Relaxed structures: amorphous Si95Ca5 oxynitride with 25% N

A learned potential made each cell by melting and quenching, and DFT then relaxed it at 0 K.

A cell of the glass, with its volume free (Ca2N16O48Si35), relaxed in r2SCAN+rVV10:
101
Lattice="11.418 0 0 0 11.418 0 0 0 11.418" pbc="T T T"
O 6.011 5.943 0.043
N 6.482 8.633 0.003
O 8.71 1.584 0.115
O 7.134 3.72 0.073
O 4.476 3.755 0.094
O 11.07 8.849 0.105
Si 2.856 3.632 0.174
Si 2.321 6.722 0.213
Si 3.352 11.004 0.326
Si 6.26 10.322 0.451
N 3.826 7.519 0.593
Si 5.794 4.465 0.669
N 2.161 5.104 0.717
N 10.842 6.282 0.696
Si 5.535 7.401 0.663
Si 7.924 2.622 1.015
Si 0.421 4.889 1.041
O 3.852 0.818 1.271
Si 11.281 7.809 1.314
O 0.383 11.397 1.258
O 2.837 9.958 1.427
O 2.301 2.785 1.48
N 1.518 7.61 1.494
Si 2.939 8.411 1.846
O 9.028 3.413 1.873
O 6.749 2.041 2.016
O 6.324 10.681 2.035
O 5.956 7.312 2.227
Si 3.059 1.666 2.339
O 5.754 4.361 2.303
O 0.081 4.158 2.447
O 10.472 8.387 2.58
Si 0.409 0.435 2.799
O 10.802 1.669 2.923
Si 10.268 3.176 2.861
Si 5.787 2.897 3.044
O 8.798 10.506 2.954
O 1.918 0.947 3.244
O 4.204 2.413 3.248
O 3.438 8.273 3.338
Si 7.212 10.552 3.423
Si 10.045 9.619 3.535
O 11.321 10.624 3.719
Si 6.274 7.518 3.785
N 6.837 9.111 4.201
O 9.741 3.525 4.332
O 7.694 6.859 4.356
O 7.07 0.396 4.472
O 2.704 5.864 4.533
O 6.33 2.858 4.554
Si 3.462 7.252 4.646
O 5.085 6.959 4.715
Ca 2.586 3.76 4.768
O 9.539 8.931 4.92
Si 8.065 8.277 5.138
Si 6.461 1.51 5.506
O 0.522 2.882 5.76
Si 10.362 3.305 5.781
O 2.916 8.227 5.814
O 5.073 0.998 6.079
O 9.747 2.052 6.625
N 2.795 2.273 6.586
O 10.177 4.715 6.552
O 7.713 8.193 6.683
O 3.261 10.752 6.681
O 7.26 1.984 6.835
Si 3.715 0.887 6.965
O 5.099 8.784 6.997
Si 3.504 9.151 7.027
Si 1.259 2.442 7.244
Si 6.426 8.211 7.707
Si 8.573 2.156 7.751
Si 10.294 4.531 8.172
N 0.281 3.484 8.344
O 1.26 1.176 8.367
O 8.826 3.64 8.46
O 6.434 6.852 8.539
N 2.788 8.687 8.459
O 3.908 0.934 8.644
O 6.817 9.443 8.711
O 8.597 1.066 8.926
O 11.414 8.846 8.955
N 10.132 5.896 9.113
Si 1.452 8.131 9.071
Si 2.531 1.217 9.441
Ca 7.769 5.59 9.582
Si 0.629 3.066 9.979
O 8.953 8.558 9.978
Si 7.469 9.217 10.137
Si 10.395 9.293 10.146
N 2.347 2.82 10.167
N 1.347 6.826 10.157
Si 8.82 0.416 10.407
Si 11.187 5.934 10.395
N 10.339 10.978 10.361
N 2.083 0.033 10.646
O 11.384 1.79 10.739
N 0.009 4.288 10.921
N 7.578 10.776 10.866
Si 0.36 0.267 11.08
O 4.811 10.633 11.159

A cell of the glass, with its volume free (Ca2N16O48Si35), relaxed in r2SCAN+rVV10:
101
Lattice="10.9654 0 0 0 10.9654 0 0 0 10.9654" pbc="T T T"
O 10.071 4.615 0.037
Si 8.259 8.044 0.025
O 9.621 8.925 0.05
O 5.558 2.657 0.077
N 1.913 4.23 0.099
O 4.515 5.122 0.219
O 2.519 6.964 0.219
O 1.309 9.412 0.153
O 7.014 9.039 0.256
O 5.31 0.07 0.43
N 9.173 2.111 0.482
N 7.303 4.55 0.533
O 3.221 1.811 0.843
Si 4.802 1.516 0.935
Si 0.452 4.416 0.983
Si 10.86 9.442 0.969
Si 10.682 1.625 1.11
O 8.083 7.057 1.383
Si 7.6 5.528 1.842
N 10.414 10.946 1.776
N 0.298 2.996 1.987
O 0.335 5.571 2.142
O 10.94 8.306 2.093
O 5.189 1.633 2.517
O 8.799 4.844 2.676
O 6.396 5.844 2.947
Si 10.163 5.45 3.337
Si 9.601 10.695 3.294
Si 0.883 3.209 3.556
O 7.975 10.135 3.597
Ca 7.682 7.827 3.66
Si 10.888 8.09 3.694
O 2.302 3.901 3.895
O 9.481 1.134 4.068
Si 5.036 1.35 4.081
O 0.94 1.676 4.096
N 9.801 6.88 4.122
O 1.419 7.798 4.157
O 10.373 9.578 4.195
O 10.739 4.226 4.328
O 4.347 10.837 4.313
Si 5.88 5.305 4.458
O 6.803 4.004 4.729
O 4.347 5.012 4.719
N 6.539 1.234 4.91
O 4.317 2.503 4.892
O 3.623 8.307 5.124
Si 7.226 10.637 5.062
Si 3.294 3.743 5.236
O 6.345 6.65 5.314
Si 4.453 9.648 5.386
N 6.151 9.318 5.505
Si 1.284 1.324 5.622
Si 2.167 7.605 5.566
O 2.109 10.899 5.632
Si 9.382 1.176 5.695
Si 7.063 2.718 5.683
O 8.694 2.616 5.949
O 8.419 10.885 6.135
N 2.109 2.631 6.201
N 2.019 6.107 6.217
N 10.813 0.979 6.527
Si 6.3 7.83 6.469
Ca 10.523 4.848 6.612
N 1.442 8.609 6.792
O 3.628 4.197 7.027
O 3.863 9.955 7.039
Si 2.175 10.094 7.027
O 6.52 3.002 7.167
O 7.716 7.847 7.189
O 5.004 7.697 7.443
O 10.11 6.996 7.539
N 8.273 5.162 7.619
Si 2.575 5.424 7.587
Si 2.463 3.051 7.799
Si 0.187 8.194 7.893
Si 10.803 0.114 8.027
O 1.368 4.341 8.042
O 10.259 9.546 8.047
Si 8.532 6.723 8.068
O 1.471 10.888 8.248
Si 7.283 3.976 8.263
Si 4.564 8.986 8.411
N 5.805 9.809 8.928
O 3.19 5.861 9.018
O 9.931 0.918 9.071
N 2.902 2.302 9.148
O 6.013 4.54 9.142
O 0.848 7.673 9.275
O 3.219 8.755 9.292
N 8.214 3.043 9.372
O 8.31 7.15 9.642
Si 8.666 1.487 9.916
O 7.594 0.348 10.078
Si 2.021 8.211 10.259
Si 6.362 10.306 10.365
Si 3.016 5.492 10.623
Si 2.245 2.458 10.65
Si 5.785 4.216 10.703
O 0.848 1.591 10.89
Si 8.718 3.693 10.896

A cell of the glass, with its volume free (Ca2N16O48Si35), relaxed in r2SCAN+rVV10:
101
Lattice="10.8979 0 0 0 10.8979 0 0 0 10.8979" pbc="T T T"
O 5.792 10.888 0.075
O 9.504 7.826 0.244
O 8.826 0.007 0.308
Si 7.354 0.613 0.283
O 5.543 4.371 0.344
Si 4.16 3.47 0.393
N 0.198 1.47 0.894
O 0.219 5.793 0.931
O 6.974 8.561 0.986
Si 1.241 0.06 1.062
O 2.801 0.172 1.13
Si 5.562 7.829 1.279
O 7.072 1.145 1.844
O 3.699 2.778 1.784
Ca 4.613 0.626 1.992
O 4.542 8.781 2.114
O 5.906 6.598 2.271
Si 10.653 2.012 2.441
Si 0.278 4.945 2.378
O 0.699 10.182 2.399
N 9.98 3.583 2.566
N 1.814 4.48 2.668
O 7.726 4.895 2.875
O 9.452 0.99 2.991
Si 2.489 3.056 3.006
O 8.34 7.448 3.113
Si 7.883 1.081 3.299
Si 7.17 6.342 3.251
O 10.555 6.026 3.415
N 1.209 1.902 3.486
Si 8.638 3.813 3.632
O 2.419 8.746 3.689
Si 3.994 8.871 3.659
Si 0.987 9.513 3.823
Si 9.721 7.255 3.975
O 10.643 8.544 4.039
O 4.672 10.332 4.088
O 7.286 10.68 4.133
N 7.531 2.517 4.164
O 3.648 2.73 4.193
O 4.108 5.29 4.59
O 4.586 7.874 4.75
O 6.597 6.284 4.76
Si 0.839 1.308 5.076
O 9.097 4.216 5.146
Si 5.951 10.674 5.068
Si 5.069 6.421 5.223
N 1.112 10.521 5.199
Si 3.938 3.842 5.318
O 10.193 1.767 5.396
O 9.185 6.939 5.438
O 5.773 1.25 5.66
Si 6.748 2.554 5.777
Si 9.495 3.014 6.179
N 5.508 3.699 6.217
O 2.599 3.915 6.234
O 6.028 9.76 6.425
O 3.443 10.184 6.63
N 1.649 1.523 6.681
O 5.02 6.239 6.837
Si 1.877 10.67 6.751
N 8.03 2.435 6.981
Si 9.601 7.144 6.966
Si 1.485 3.167 7.201
N 10.691 3.649 7.161
O 0.136 6.361 7.245
O 9.703 8.646 7.375
Si 5.335 4.806 7.531
Si 4.764 9.883 7.505
O 8.462 6.179 7.728
Ca 8.479 10.22 7.923
O 1.345 9.781 8.006
Si 0.112 5.026 8.136
O 4.958 0.315 8.424
O 4.138 4.193 8.418
O 4.755 8.529 8.352
N 1.543 4.251 8.602
Si 8.367 2.287 8.765
O 6.335 5.163 8.801
N 9.689 1.294 9.024
O 3.107 6.509 8.961
O 8.462 3.839 9.247
Si 2.927 4.925 9.209
Si 8.304 5.438 9.155
O 7.677 8.917 9.418
O 10.094 5.62 9.507
Si 3.92 7.789 9.539
Si 1.323 9.182 9.538
Si 5.449 1.076 9.739
N 7.08 1.585 9.728
O 0.754 7.653 9.785
O 2.883 8.929 10.028
O 4.412 2.166 10.318
Si 6.009 5.702 10.418
Si 10.224 0.66 10.478
N 7.611 6.263 10.499
N 0.548 10.313 10.498
Si 10.634 6.779 10.68
N 4.975 7.095 10.719
Si 7.948 8.002 10.666
O 3.04 4.486 10.757

A cell of the glass, with its volume free (Ca2N16O48Si35), relaxed in r2SCAN+rVV10:
101
Lattice="11.061 0 0 0 11.061 0 0 0 11.061" pbc="T T T"
O 8.84 6.089 0.4
O 10.451 3.868 0.609
O 3.188 10.926 0.612
O 9.768 9.245 0.831
O 3.822 4.318 1.162
Si 9.756 5.145 1.334
Si 4.754 2.97 1.352
Si 7.772 3.043 1.649
Ca 6.972 7.253 1.736
O 6.212 3.182 2.066
O 7.574 10.093 2.143
Si 3.422 0.26 2.151
N 8.504 4.467 2.247
O 10.703 6.082 2.232
N 3.776 1.996 2.349
Si 9.141 9.595 2.258
O 8.473 1.809 2.435
O 4.92 10.652 2.35
O 9.035 8.092 2.915
N 10.048 10.765 3.002
Si 6.249 10.21 3.084
N 2.164 10.712 3.072
N 0.176 1.806 3.433
Si 0.64 0.12 3.482
Si 9.586 1.284 3.484
Si 10.184 7.017 3.506
O 6.049 8.61 3.462
O 6.593 5.785 3.663
Si 8.063 5.024 3.766
Si 3.668 2.795 3.887
O 4.557 4.17 4.019
O 2.214 3.422 4.207
O 0.326 7.653 4.246
O 9.159 6.052 4.341
O 6.492 0.172 4.35
Si 0.833 2.746 4.686
N 7.845 3.693 4.703
Si 5.345 5.4 4.685
Ca 1.966 8.882 4.716
O 4.273 1.652 4.901
O 4.644 6.845 4.866
Si 5.488 8.279 5.002
O 4.256 9.424 5.014
O 9.208 1.576 5.082
O 0.433 10.624 5.056
O 10.709 3.757 5.221
Si 5.648 1.011 5.455
Si 9.242 3.155 5.569
O 1.294 1.869 5.953
O 5.903 4.88 6.145
N 6.672 8.512 6.097
O 6.44 2.167 6.245
Si 6.995 3.683 6.188
Si 1.047 0.321 6.38
Si 3.884 9.974 6.544
N 2.418 10.561 6.729
N 5.363 11.011 6.874
N 8.492 3.747 7.05
O 4.03 8.529 7.275
O 10.442 8.705 7.306
Si 6.787 9.618 7.278
O 10.133 6 7.507
N 10.901 0.374 7.621
O 8.256 10.273 7.556
O 4.242 2.453 7.703
Si 9.847 10.115 7.921
Si 9.042 4.941 8.138
Si 5.076 1.093 8.219
Si 10.732 7.347 8.187
O 5.168 6.722 8.604
O 1.276 7.286 8.578
O 1.548 2.183 8.738
Si 4.728 8.297 8.717
O 6.034 9.29 8.718
O 6.506 1.416 8.95
Si 3.135 2.378 8.931
O 6.225 3.943 8.926
N 7.813 5.905 8.926
Si 0.49 0.971 9.117
O 9.862 4.078 9.231
Si 6.159 5.578 9.241
N 3.817 0.747 9.299
O 10.051 10.111 9.553
O 3.286 3.825 9.716
N 9.889 7.582 9.654
N 3.429 8.844 9.788
Si 2.119 7.69 9.95
O 1.411 10.901 9.851
Si 6.57 2.696 9.966
O 10.452 1.671 10.115
Si 8.395 6.971 10.144
Si 2.993 10.565 10.131
Si 9.698 3.056 10.455
Si 10.512 8.896 10.541
O 2.763 6.304 10.583
Si 3.745 5.01 10.75
O 5.351 5.474 10.689
O 7.188 7.814 10.731
O 1.003 8.457 10.876
O 5.288 2.465 10.96
N 8 2.871 10.96

A cell of the glass, with its volume free (CaN16O47Si35), relaxed in r2SCAN+rVV10:
99
Lattice="10.8237 0 0 0 10.8237 0 0 0 10.8237" pbc="T T T"
O 5.106 7.136 0.021
Si 6.892 3.109 0.219
Si 9.363 8.772 0.278
O 9.872 5.541 0.544
Si 2.415 3.778 0.629
Si 8.388 0.671 0.687
N 3.743 4.927 0.715
O 0.081 9.057 0.892
Si 5.809 10.266 1.041
Si 2.858 9.814 1.066
N 4.227 0.046 1.292
O 7.008 0.477 1.533
O 3.122 2.577 1.469
O 0.959 3.837 1.455
Si 4.821 7.79 1.479
O 9.753 0.827 1.573
O 3.24 8.312 1.572
O 6.877 3.383 1.822
N 8.938 8.007 1.793
N 1.846 0.138 1.868
Si 9.487 6.368 1.884
N 5.968 8.87 1.911
Si 3.255 1.131 2.147
Si 0.276 0.468 2.435
Si 4.095 5.198 2.449
Si 10.536 8.511 2.434
O 5.028 6.528 2.538
O 9.389 3.382 2.63
O 8.229 5.638 2.656
Si 0.187 3.387 2.828
N 0.079 6.854 2.809
Si 7.938 4.025 2.877
O 2.596 5.504 2.917
O 0.55 1.873 3.244
Ca 7.002 7.634 3.444
N 10.748 9.872 3.461
O 4.763 4.272 3.643
O 3.64 1.326 3.687
Si 1.255 5.928 3.68
O 0.512 4.498 3.976
O 7.277 3.935 4.335
O 2.279 9.421 4.813
Si 5.738 3.8 4.88
O 1.777 6.823 4.896
Si 0.724 9.932 4.982
Si 4.361 1.094 5.102
O 5.476 2.256 5.242
O 4.298 7.945 5.25
O 5.039 10.486 5.276
Si 2.712 7.986 5.504
O 0.747 0.624 5.623
N 6.804 8.375 5.582
Si 5.321 9.022 5.969
O 0.301 8.903 6.147
O 8.925 10.11 6.113
O 3.224 1.368 6.229
O 5.676 4.63 6.302
Si 7.963 8.817 6.634
Si 1.793 0.984 6.812
O 2.597 7.869 7.12
O 8.908 7.599 7.178
N 2.106 5.134 7.402
O 5.044 9.269 7.598
O 1.406 2.397 7.736
Si 0.681 9.14 7.722
Si 8.936 10.651 7.665
O 8.918 1.426 7.817
Si 5.637 4.196 7.887
N 1.827 10.475 7.879
Si 2.041 6.634 8.102
N 7.543 9.774 8.061
N 4.229 3.2 8.156
O 7.091 3.375 8.216
Si 2.602 3.815 8.199
O 5.688 0.913 8.425
N 0.571 7.562 8.44
O 10.217 9.952 8.384
Si 9.728 7.186 8.509
Si 6.006 10.126 8.627
O 9.397 5.63 8.724
Si 8.371 2.503 8.876
O 5.333 5.375 8.991
Si 4.699 1.928 9.198
Si 0.605 2.607 9.34
N 9.873 3.284 9.414
Si 2.083 0.169 9.477
O 2.958 6.582 9.475
O 3.359 1.146 9.607
N 1.907 3.603 9.827
O 0.774 1.099 9.93
O 9.112 7.805 9.879
Si 9.253 4.772 10.066
Si 4.279 5.946 10.157
O 5.819 9.949 10.231
N 7.911 1.881 10.42
O 2.346 9.679 10.352
O 5.423 2.692 10.484
O 7.694 4.463 10.504
O 8.648 10.136 10.699

A cell of the glass, with its volume free (Ca2N16O48Si35), relaxed in r2SCAN+rVV10:
101
Lattice="11.3073 0 0 0 11.3073 0 0 0 11.3073" pbc="T T T"
Si 2.342 8.796 0.234
O 4.005 8.876 0.249
Si 4.985 2.707 0.254
Si 5.522 8.363 0.433
O 5.699 4.149 0.485
N 3.327 2.835 0.618
N 10.115 3.471 0.635
Si 2.686 4.407 0.843
Si 9.491 5.134 0.879
O 7.844 5.302 1.006
O 6.521 9.466 1.096
O 1.213 4.194 1.444
O 5.477 7.06 1.353
N 5.25 1.588 1.546
Si 6.697 4.463 1.743
Si 0.037 3.144 1.782
O 1.808 8.442 1.792
O 7.67 0.447 1.879
O 0.427 1.586 1.886
O 3.42 5.458 1.862
O 2.691 0.406 2.038
Si 3.589 1.827 2.028
O 7.399 3.087 2.218
Si 7.445 10.178 2.197
Si 6.701 1.638 2.432
O 9.927 5.573 2.396
O 8.949 9.536 2.389
Si 4.672 6.253 2.497
Si 1.222 0.516 2.784
O 5.839 5.179 2.931
N 0.233 10.425 2.895
Si 1.128 8.979 3.114
O 10.976 3.441 3.346
N 3.32 2.659 3.448
Si 10.024 9.91 3.538
O 4.215 7.35 3.606
O 6.757 10.064 3.669
Si 10.405 4.871 3.775
O 10.908 8.387 3.916
O 6.539 1.496 4.011
O 0.132 5.963 4.416
N 2.17 9.087 4.44
N 1.674 0.626 4.51
Si 3.106 1.526 4.567
Si 3.565 8.108 4.891
N 9.2 10.594 4.889
O 9.34 4.584 4.955
Si 7.465 10.243 5.12
Si 10.891 7.257 5.226
N 4.325 0.776 5.397
Si 1.628 10.452 5.424
Si 5.923 1.535 5.501
O 4.562 9.268 5.548
N 9.346 7.108 5.87
O 7.354 8.835 5.897
N 3.232 6.901 6.048
O 0.182 10.223 6.023
N 6.741 0.078 6.178
Si 8.866 5.481 6.225
N 5.807 2.902 6.335
Si 4.225 10.664 6.331
O 7.297 5.248 6.353
O 0.663 7.526 6.399
Si 10.022 10.719 6.465
O 2.631 10.494 6.709
Si 1.769 6.411 6.895
Si 8.478 8.203 6.916
O 0.902 4.976 6.982
Si 6.17 4.298 7.059
O 10.043 0.779 7.331
O 9.41 9.499 7.334
O 4.998 5.351 7.499
Si 4.134 6.704 7.537
O 9.633 5.149 7.64
O 4.779 11.067 7.843
Si 6.454 11.211 7.865
O 5.012 7.978 8.044
Si 11.112 4.692 8.225
N 7.756 7.447 8.197
O 1.133 1.048 8.379
N 2.644 6.538 8.371
O 7.149 1.173 8.555
Si 10.943 1.464 8.586
O 6.83 3.96 8.568
O 6.802 9.898 8.71
Si 6.46 8.299 8.769
N 10.709 3.178 8.916
Ca 2.64 11.157 9.184
Si 6.922 2.544 9.356
O 0.422 5.66 9.369
Ca 7.937 5.81 9.77
Si 1.883 6.181 9.838
O 10.213 1.147 10.075
O 5.507 2.223 10.114
O 8.189 2.884 10.313
O 6.213 7.878 10.344
Si 9.834 2.719 10.404
O 2.679 5.038 10.662
O 1.825 7.466 10.785
O 9.751 6.006 10.917
O 1.837 10.119 10.873
